Relaxed structures from a DFT study of atomic Br adsorbed on bare C54-TiSi2(001)

They can include metastable forms and reference structures, such as a clean host or a free molecule. Learned potentials proposed many of the starting structures, and made any amorphous part.

A slab (64 Si and 32 Ti atoms), relaxed in vdW-DF2 with the first 48 atoms held:
96
Lattice="12.8861 0 0 -1.8106 12.8293 0 0 0 23.621" pbc="T T F"
Si 5.096 0.261 5.135
Ti 2.303 0.802 5.135
Si 12.396 1.342 5.135
Si 9.702 1.865 5.135
Ti 6.909 2.405 5.135
Si 4.116 2.946 5.135
Si 1.421 3.468 5.135
Ti 11.515 4.009 5.135
Si 8.722 4.55 5.135
Si 6.028 5.072 5.135
Ti 3.235 5.613 5.135
Si 0.442 6.154 5.135
Si 10.634 6.676 5.135
Ti 7.841 7.217 5.135
Si 5.048 7.757 5.135
Si 2.354 8.28 5.135
Ti -0.44 8.82 5.135
Si 9.654 9.361 5.135
Si 6.959 9.883 5.135
Ti 4.166 10.424 5.135
Si 1.373 10.964 5.135
Si -1.321 11.486 5.135
Ti 8.773 12.027 5.135
Si 5.979 12.568 5.135
Ti 0 0 7.319
Si 10.093 0.541 7.319
Si 7.399 1.063 7.319
Ti 4.606 1.604 7.319
Si 1.813 2.144 7.319
Si 12.005 2.666 7.319
Ti 9.212 3.207 7.319
Si 6.419 3.749 7.319
Si 3.725 4.27 7.319
Ti 0.931 4.811 7.319
Si 11.025 5.352 7.319
Si 8.331 5.873 7.319
Ti 5.538 6.415 7.319
Si 2.745 6.956 7.319
Si 0.05 7.478 7.319
Ti 10.144 8.019 7.319
Si 7.35 8.559 7.319
Si 4.656 9.081 7.319
Ti 1.864 9.622 7.319
Si -0.929 10.163 7.319
Si 9.262 10.685 7.319
Ti 6.469 11.226 7.319
Si 3.677 11.766 7.319
Si 0.982 12.288 7.319
Si 0.991 1.066 9.436
Si -0.239 3.91 9.41
Si 7.463 12.292 9.406
Ti 2.756 3.188 9.489
Si 10.192 4.254 9.54
Ti 7.467 4.75 9.475
Si 1.795 5.861 9.51
Si 9.194 7.01 9.526
Si 6.502 7.353 9.532
Ti 3.722 7.999 9.523
Si 0.886 8.626 9.518
Si 11.12 9.057 9.545
Ti 8.31 9.615 9.534
Si 5.553 10.167 9.492
Si 2.774 10.703 9.503
Si 10.088 11.725 9.496
Si 3.712 0.601 9.576
Ti 11.037 1.63 9.561
Si 8.307 2.132 9.559
Si 5.542 2.805 9.552
Si 4.651 5.175 9.6
Ti 11.953 6.463 9.559
Ti 6.457 0.04 9.652
Ti -0.011 11.313 9.657
Si 0.161 2.611 11.333
Si 12.602 0.142 11.539
Ti 9.014 0.56 11.6
Ti 2.284 1.223 11.639
Si 2.631 4.772 11.567
Ti 9.69 5.659 11.648
Ti 1.447 7.204 11.619
Ti 5.877 8.691 11.594
Si 3.251 9.494 11.618
Ti 7.096 2.917 11.697
Si 9.735 3.02 11.665
Si 6.865 6.026 11.688
Si 4.399 6.479 11.666
Ti 10.46 10.363 11.669
Si 5.257 11.223 11.693
Ti 2.401 11.992 11.703
Si 8.59 8.136 11.775
Si 0.634 9.713 11.766
Si 4.781 1.826 11.868
Si 11.515 7.943 11.872
Si -0.633 5.73 12.202
Si 7.852 10.351 12.216
Si -0.177 11.76 12.627
Si 6.594 0.476 12.67

A slab (64 Si and 32 Ti atoms), relaxed in optB88-vdW with the first 48 atoms held:
96
Lattice="12.6778 0 0 -1.7814 12.6219 0 0 0 23.2392" pbc="T T F"
Si 5.014 0.257 5.052
Ti 2.265 0.789 5.052
Si 12.195 1.321 5.052
Si 9.545 1.835 5.052
Ti 6.797 2.366 5.052
Si 4.05 2.899 5.052
Si 1.398 3.412 5.052
Ti 11.329 3.945 5.052
Si 8.581 4.476 5.052
Si 5.93 4.99 5.052
Ti 3.183 5.522 5.052
Si 0.434 6.054 5.052
Si 10.462 6.568 5.052
Ti 7.714 7.1 5.052
Si 4.966 7.632 5.052
Si 2.316 8.146 5.052
Ti -0.433 8.677 5.052
Si 9.498 9.21 5.052
Si 6.847 9.723 5.052
Ti 4.099 10.256 5.052
Si 1.351 10.787 5.052
Si -1.299 11.3 5.052
Ti 8.631 11.833 5.052
Si 5.883 12.365 5.052
Ti 0 0 7.201
Si 9.93 0.532 7.201
Si 7.279 1.046 7.201
Ti 4.532 1.578 7.201
Si 1.783 2.11 7.201
Si 11.811 2.623 7.201
Ti 9.063 3.156 7.201
Si 6.315 3.688 7.201
Si 3.665 4.201 7.201
Ti 0.916 4.733 7.201
Si 10.847 5.265 7.201
Si 8.196 5.779 7.201
Ti 5.448 6.311 7.201
Si 2.701 6.843 7.201
Si 0.049 7.357 7.201
Ti 9.98 7.889 7.201
Si 7.231 8.421 7.201
Si 4.581 8.934 7.201
Ti 1.834 9.466 7.201
Si -0.914 9.999 7.201
Si 9.113 10.512 7.201
Ti 6.364 11.045 7.201
Si 3.617 11.576 7.201
Si 0.966 12.089 7.201
Si 0.948 1.071 9.294
Si -0.183 3.834 9.278
Ti 7.34 4.68 9.34
Si 5.444 9.991 9.343
Si 9.928 11.526 9.348
Si 7.328 12.07 9.29
Si 3.627 0.576 9.429
Ti 10.866 1.621 9.442
Si 8.165 2.092 9.413
Si 5.459 2.759 9.38
Ti 2.697 3.137 9.354
Si 10.017 4.222 9.37
Si 1.792 5.755 9.359
Ti 11.755 6.354 9.363
Si 9.033 6.888 9.371
Si 6.381 7.266 9.373
Ti 3.647 7.876 9.362
Si 0.891 8.46 9.361
Si 10.936 8.924 9.39
Ti 8.181 9.454 9.365
Si 2.737 10.538 9.373
Ti 6.344 0.051 9.517
Si 4.578 5.121 9.463
Ti -0.006 11.115 9.497
Si 12.317 0.206 11.323
Si 0.062 2.751 11.334
Si 2.368 4.599 11.446
Ti 8.892 0.552 11.457
Ti 2.187 1.292 11.474
Ti 6.974 2.921 11.518
Si 9.603 3.005 11.454
Ti 9.511 5.595 11.491
Si 6.677 5.947 11.484
Si 4.172 6.412 11.471
Ti 1.436 7.073 11.463
Ti 5.795 8.539 11.454
Si 3.205 9.299 11.459
Ti 10.32 10.2 11.51
Si 5.223 11.065 11.516
Si 4.676 1.801 11.587
Si 11.33 7.684 11.582
Si 8.469 8.079 11.556
Si 0.551 9.541 11.561
Ti 2.338 11.798 11.56
Si -0.518 5.342 11.764
Si 7.674 10.352 11.866
Si -0.212 11.606 12.378
Si 6.468 0.51 12.45

A slab (64 Si and 32 Ti atoms), relaxed in RPBE with the first 48 atoms held:
96
Lattice="12.7079 0 0 -1.7856 12.6519 0 0 0 23.2944" pbc="T T F"
Si 5.026 0.257 5.064
Ti 2.271 0.791 5.064
Si 12.225 1.324 5.064
Si 9.568 1.839 5.064
Ti 6.813 2.372 5.064
Si 4.059 2.906 5.064
Si 1.402 3.42 5.064
Ti 11.355 3.954 5.064
Si 8.602 4.487 5.064
Si 5.944 5.002 5.064
Ti 3.19 5.535 5.064
Si 0.435 6.069 5.064
Si 10.486 6.583 5.064
Ti 7.733 7.117 5.064
Si 4.978 7.65 5.064
Si 2.321 8.165 5.064
Ti -0.433 8.698 5.064
Si 9.52 9.232 5.064
Si 6.863 9.746 5.064
Ti 4.109 10.28 5.064
Si 1.354 10.813 5.064
Si -1.302 11.327 5.064
Ti 8.651 11.861 5.064
Si 5.896 12.395 5.064
Ti 0 0 7.218
Si 9.954 0.534 7.218
Si 7.296 1.048 7.218
Ti 4.542 1.582 7.218
Si 1.788 2.115 7.218
Si 11.839 2.629 7.218
Ti 9.085 3.163 7.218
Si 6.33 3.697 7.218
Si 3.673 4.211 7.218
Ti 0.919 4.744 7.218
Si 10.872 5.278 7.218
Si 8.216 5.792 7.218
Ti 5.461 6.326 7.218
Si 2.707 6.86 7.218
Si 0.05 7.374 7.218
Ti 10.003 7.908 7.218
Si 7.249 8.441 7.218
Si 4.592 8.955 7.218
Ti 1.838 9.489 7.218
Si -0.917 10.023 7.218
Si 9.134 10.537 7.218
Ti 6.38 11.071 7.218
Si 3.626 11.604 7.218
Si 0.968 12.118 7.218
Si 0.936 1.119 9.316
Si -0.136 3.825 9.335
Si 8.184 2.106 9.433
Si 5.481 2.777 9.389
Ti 2.72 3.152 9.381
Si 10.038 4.239 9.385
Ti 7.347 4.705 9.371
Si 1.831 5.772 9.382
Ti 11.788 6.363 9.374
Si 9.048 6.899 9.403
Si 6.395 7.309 9.391
Ti 3.654 7.899 9.371
Si 0.892 8.471 9.384
Si 10.967 8.945 9.41
Ti 8.202 9.465 9.365
Si 5.439 10.017 9.37
Si 2.75 10.555 9.409
Si 9.931 11.54 9.365
Si 7.352 12.073 9.378
Si 3.598 0.562 9.453
Ti 10.888 1.614 9.476
Si 4.584 5.157 9.5
Ti -0.018 11.15 9.533
Ti 6.34 0.063 9.559
Si 12.419 0.157 11.316
Si -0.147 2.704 11.432
Ti 8.792 0.601 11.534
Ti 2.14 1.342 11.534
Si 4.643 1.787 11.54
Si 9.67 3.018 11.475
Si 2.25 4.581 11.491
Ti 9.531 5.61 11.539
Si 6.684 6.021 11.492
Si 4.125 6.465 11.506
Ti 1.422 7.084 11.51
Ti 5.828 8.581 11.508
Si 3.198 9.269 11.499
Ti 6.978 2.909 11.555
Si 11.357 7.666 11.583
Si 8.509 8.13 11.56
Si 0.542 9.565 11.582
Ti 10.368 10.197 11.568
Si 5.197 11.102 11.555
Ti 2.332 11.812 11.616
Si -0.499 5.273 11.723
Si 7.694 10.522 11.726
Si -0.212 11.631 12.433
Si 6.387 0.508 12.517
